Relaxed structures: Fm-3m SrF2(110) on Pnma Bi2S3(100)

2 cells of SrF2(110) on 1 of Bi2S3(100), with [1-10] along [010]; the film is strained by −2.4% and −3.9% in the plane and +2.8% along its normal. The learned potential PET-MAD placed the film on the substrate, for up to three pairs of terminations. DFT then relaxed up to 6 Å on each side of the interface, with the rest of the substrate held and the rest of the film rigid, and the same atoms of each slab alone.

The interface (16 Bi, 36 F, 24 S and 18 Sr atoms), relaxed in r2SCAN+rVV10:
94
Lattice="3.9862 0 0 0 11.1017 0 0 0 56" pbc="T T F"
S 0.989 2.112 7.505
Bi 2.981 0.486 8.264
S 2.98 5.05 8.463
S 0.99 9.658 9.484
Bi 0.987 3.841 9.677
Bi 2.984 7.551 10.252
S 2.982 1.465 10.608
S 0.989 6.193 11.433
Bi 0.99 10.809 11.838
S 2.984 9.006 12.483
S 0.997 3.408 13.297
Bi 2.99 5.189 13.91
S 2.99 0.631 14.347
S 0.997 6.979 15.178
Bi 0.997 1.936 15.57
Bi 2.99 9.166 15.901
S 2.99 4.123 16.292
S 0.997 10.471 17.124
Bi 0.997 5.913 17.561
S 2.99 7.694 18.174
S 0.997 2.143 18.987
Bi 2.99 0.362 19.6
S 2.99 4.92 20.037
S 0.997 9.674 20.868
Bi 0.997 3.615 21.259
Bi 2.99 7.487 21.591
S 2.99 1.428 21.982
S 0.997 6.182 22.814
Bi 0.997 10.739 23.25
S 2.99 8.958 23.863
S 1.002 3.454 24.685
Bi 2.996 5.268 25.346
S 2.994 0.675 25.685
S 1.001 7.032 26.474
Bi 1.001 2.019 26.905
Bi 2.994 9.374 27.255
S 2.995 4.085 27.732
S 1.001 10.54 28.564
Bi 1.001 6.112 28.913
S 2.994 7.732 29.497
F 0.998 5.595 31.471
F 0.998 2.88 31.73
F 0.998 0.086 31.823
Sr 2.992 4.151 31.815
F 0.998 8.45 31.847
Sr 2.991 9.825 31.794
F 2.991 5.577 33.732
Sr 0.998 1.438 33.798
F 2.991 2.878 33.83
Sr 0.998 7.037 33.754
F 2.991 8.421 33.849
F 2.991 0.049 33.868
F 0.998 0.099 35.92
F 0.998 2.83 35.906
Sr 2.991 4.24 35.914
F 0.998 5.654 35.87
F 0.998 8.354 35.898
Sr 2.991 9.78 35.917
F 2.991 0.045 37.994
Sr 0.997 1.46 37.994
F 2.991 2.874 37.994
F 2.991 5.596 37.994
Sr 0.997 7.011 37.994
F 2.991 8.425 37.994
F 0.997 0.099 40.092
F 0.998 2.821 40.092
Sr 2.99 4.236 40.092
F 0.997 5.65 40.092
F 0.998 8.371 40.092
Sr 2.99 9.786 40.092
F 2.991 0.045 42.19
Sr 0.997 1.46 42.19
F 2.991 2.874 42.19
F 2.991 5.596 42.19
Sr 0.997 7.011 42.19
F 2.991 8.425 42.19
F 0.998 0.102 44.297
F 0.998 2.815 44.298
Sr 2.99 4.235 44.269
F 0.998 5.653 44.297
F 0.998 8.366 44.298
Sr 2.99 9.786 44.269
F 2.991 0.043 46.366
Sr 0.997 1.459 46.44
F 2.991 2.876 46.366
F 2.991 5.594 46.366
Sr 0.997 7.01 46.44
F 2.991 8.426 46.366
Sr 2.992 4.233 48.349
Sr 2.992 9.784 48.349
F 0.999 0.036 48.474
F 0.999 2.877 48.48
F 0.999 5.587 48.474
F 0.999 8.428 48.48

The strained slab of Fm-3m SrF2(110) alone (36 F and 18 Sr atoms), relaxed in r2SCAN+rVV10:
54
Lattice="3.9862 0 0 0 11.1017 0 0 0 30.24" pbc="T T F"
F 0.998 0.04 6.738
F 0.998 2.881 6.731
F 0.998 5.592 6.738
F 0.998 8.43 6.733
Sr 2.991 4.238 6.863
Sr 2.99 9.787 6.863
F 2.99 0.046 8.845
Sr 0.995 1.463 8.77
F 2.989 2.879 8.845
F 2.99 5.597 8.846
Sr 0.995 7.014 8.774
F 2.99 8.43 8.847
F 0.996 0.106 10.917
F 0.997 2.818 10.916
Sr 2.989 4.238 10.943
F 0.997 5.656 10.917
F 0.997 8.368 10.917
Sr 2.988 9.79 10.943
F 2.99 0.048 13.023
Sr 0.996 1.463 13.023
F 2.989 2.877 13.023
F 2.99 5.599 13.023
Sr 0.996 7.014 13.023
F 2.989 8.428 13.023
F 0.996 0.102 15.121
F 0.996 2.823 15.121
Sr 2.989 4.238 15.121
F 0.996 5.653 15.121
F 0.996 8.374 15.121
Sr 2.989 9.789 15.121
F 2.99 0.048 17.219
Sr 0.996 1.463 17.219
F 2.989 2.877 17.219
F 2.99 5.599 17.219
Sr 0.996 7.014 17.219
F 2.989 8.428 17.219
F 0.997 0.105 19.326
F 0.997 2.818 19.326
Sr 2.989 4.238 19.298
F 0.997 5.656 19.326
F 0.997 8.369 19.326
Sr 2.989 9.789 19.298
F 2.99 0.045 21.395
F 2.99 2.878 21.395
F 2.99 5.596 21.395
F 2.99 8.429 21.395
Sr 0.995 1.462 21.468
Sr 0.995 7.013 21.468
Sr 2.991 4.236 23.378
Sr 2.991 9.787 23.378
F 0.998 0.039 23.503
F 0.998 2.88 23.509
F 0.998 5.59 23.503
F 0.998 8.43 23.509
